Relaxed structures: Fm-3m YSb(100) on Fm-3m LaMg3(110)

6 cells of YSb(100) on 3 of LaMg3(110), with [011] along [1-1-2]; the film is strained by +4.5% and −1.5% in the plane and −0.2% along its normal. The learned potential PET-MAD placed the film on the substrate, for up to three pairs of terminations. DFT then relaxed up to 6 Å on each side of the interface, with the rest of the substrate held and the rest of the film rigid, and the same atoms of each slab alone.

The interface (15 La, 45 Mg, 24 Sb and 24 Y atoms), relaxed in r2SCAN+rVV10:
108
Lattice="5.2818 7.4696 0 -10.5636 7.4696 0 0 0 36" pbc="T T F"
Mg -2.649 1.953 6.534
Mg -2.648 5.513 6.531
Mg 2.633 5.513 6.531
Mg -7.931 9.422 6.534
Mg -2.65 9.422 6.534
Mg -2.648 12.982 6.531
La -5.291 7.466 6.687
La -0.009 7.466 6.687
La 5.273 7.466 6.687
Mg -0.005 3.732 6.869
Mg -5.287 11.202 6.869
Mg -0.006 11.202 6.869
La -2.643 3.737 9.217
La 2.639 3.737 9.217
Mg -7.925 7.466 9.231
Mg -2.643 7.466 9.231
Mg 2.639 7.466 9.231
La -2.643 11.207 9.217
Mg -0.001 1.846 9.304
Mg -5.283 5.623 9.304
Mg -0.001 5.622 9.304
Mg -5.283 9.316 9.304
Mg -0.001 9.316 9.304
Mg -5.283 13.092 9.304
La 0 0 11.879
Mg -2.641 1.867 11.879
Mg -5.282 3.735 11.879
Mg 0 3.735 11.879
Mg -7.923 5.602 11.879
Mg -2.641 5.602 11.879
Mg 2.641 5.602 11.879
La -5.282 7.47 11.879
La 0 7.47 11.879
Mg -7.923 9.337 11.879
Mg -2.641 9.337 11.879
Mg -5.282 11.204 11.879
Mg -5.289 5.615 14.434
Mg -5.277 9.324 14.435
Mg 0.005 1.861 14.516
Mg -0.008 5.608 14.513
Mg 0.008 9.27 14.528
La -2.642 11.204 14.506
Mg -5.291 13.138 14.529
La -2.644 3.74 14.565
Mg -7.915 7.488 14.571
Mg -2.651 7.451 14.571
Mg 2.64 7.469 14.62
La -7.922 11.2 14.566
Mg -5.242 11.182 16.854
Mg -0.042 11.223 16.851
La -5.286 7.468 17.109
Mg -0.002 3.734 17.233
La -0.119 7.357 17.225
La -10.445 7.579 17.227
Mg -2.743 1.954 17.326
Mg 2.742 5.514 17.328
Mg -2.792 5.343 17.413
Mg -7.777 9.597 17.412
Mg -2.685 9.615 17.442
Mg -2.598 12.786 17.443
Sb 1.665 2.436 20.038
Sb -1.675 5.014 20.038
Sb 0.86 8.725 20.055
Sb -2.646 11.195 20.149
Sb -6.152 13.664 20.051
Y -4.875 4.37 20.245
Sb -5.286 7.46 20.242
Y -5.698 10.55 20.247
Y -1.356 1.847 20.358
Y 1.346 5.603 20.359
Y -8.332 6.83 20.369
Y -2.24 8.091 20.368
Y -6.172 13.671 23.25
Sb -1.327 1.864 23.324
Sb -4.835 4.346 23.282
Y -1.772 4.984 23.26
Sb 1.317 5.586 23.325
Sb -8.374 6.835 23.339
Y -5.287 7.459 23.296
Sb -2.2 8.084 23.339
Y 0.88 8.718 23.25
Y -8.802 9.936 23.26
Sb -5.738 10.573 23.283
Y -2.646 11.195 23.265
Sb 1.755 2.481 26.331
Sb -1.766 4.971 26.331
Sb 4.396 6.216 26.331
Sb -5.287 7.461 26.331
Sb 0.875 8.706 26.331
Sb -2.646 11.196 26.331
Y -1.324 1.856 26.399
Y -4.845 4.346 26.399
Y 1.317 5.591 26.399
Y -8.366 6.836 26.399
Y -2.204 8.081 26.399
Y -5.725 10.57 26.399
Y 1.753 2.477 29.31
Y -1.768 4.967 29.31
Y 4.394 6.211 29.31
Y -5.29 7.456 29.31
Y 0.872 8.701 29.31
Y -2.649 11.191 29.31
Sb -1.327 1.855 29.545
Sb -4.849 4.345 29.545
Sb 1.313 5.59 29.545
Sb -8.37 6.835 29.545
Sb -2.208 8.08 29.545
Sb -5.729 10.57 29.545

The strained slab of Fm-3m YSb(100) alone (24 Sb and 24 Y atoms), relaxed in r2SCAN+rVV10:
48
Lattice="5.2818 7.4696 0 -10.5636 7.4696 0 0 0 23.04" pbc="T T F"
Sb 1.752 2.478 6.791
Sb -1.769 4.968 6.791
Sb 4.393 6.213 6.791
Sb -5.29 7.458 6.791
Sb 0.872 8.703 6.791
Sb -2.65 11.192 6.791
Y -1.329 1.855 7.02
Y -4.85 4.345 7.02
Y 1.312 5.59 7.02
Y -8.372 6.835 7.02
Y -2.209 8.08 7.02
Y -5.731 10.569 7.02
Y -1.768 4.965 9.931
Y -5.29 7.455 9.931
Y 0.872 8.7 9.931
Y -8.811 9.945 9.931
Y -2.649 11.19 9.931
Y -6.17 13.68 9.931
Sb -1.328 1.853 10.017
Sb -4.85 4.343 10.017
Sb 1.312 5.588 10.017
Sb -8.371 6.833 10.017
Sb -2.209 8.078 10.017
Sb -5.73 10.568 10.017
Sb -1.769 4.964 13.023
Sb -5.29 7.454 13.023
Sb 0.872 8.699 13.023
Sb -8.811 9.944 13.023
Sb -2.649 11.188 13.023
Sb -6.17 13.678 13.023
Y -1.326 1.849 13.091
Y -4.847 4.339 13.091
Y 1.315 5.584 13.091
Y -8.369 6.828 13.091
Y -2.207 8.073 13.091
Y -5.728 10.563 13.091
Y -1.771 4.959 16.002
Y -5.292 7.449 16.002
Y 0.87 8.694 16.002
Y -8.813 9.939 16.002
Y -2.651 11.184 16.002
Y -6.172 13.674 16.002
Sb -1.33 1.848 16.237
Sb -4.851 4.338 16.237
Sb 1.311 5.583 16.237
Sb -8.372 6.828 16.237
Sb -2.21 8.073 16.237
Sb -5.731 10.562 16.237
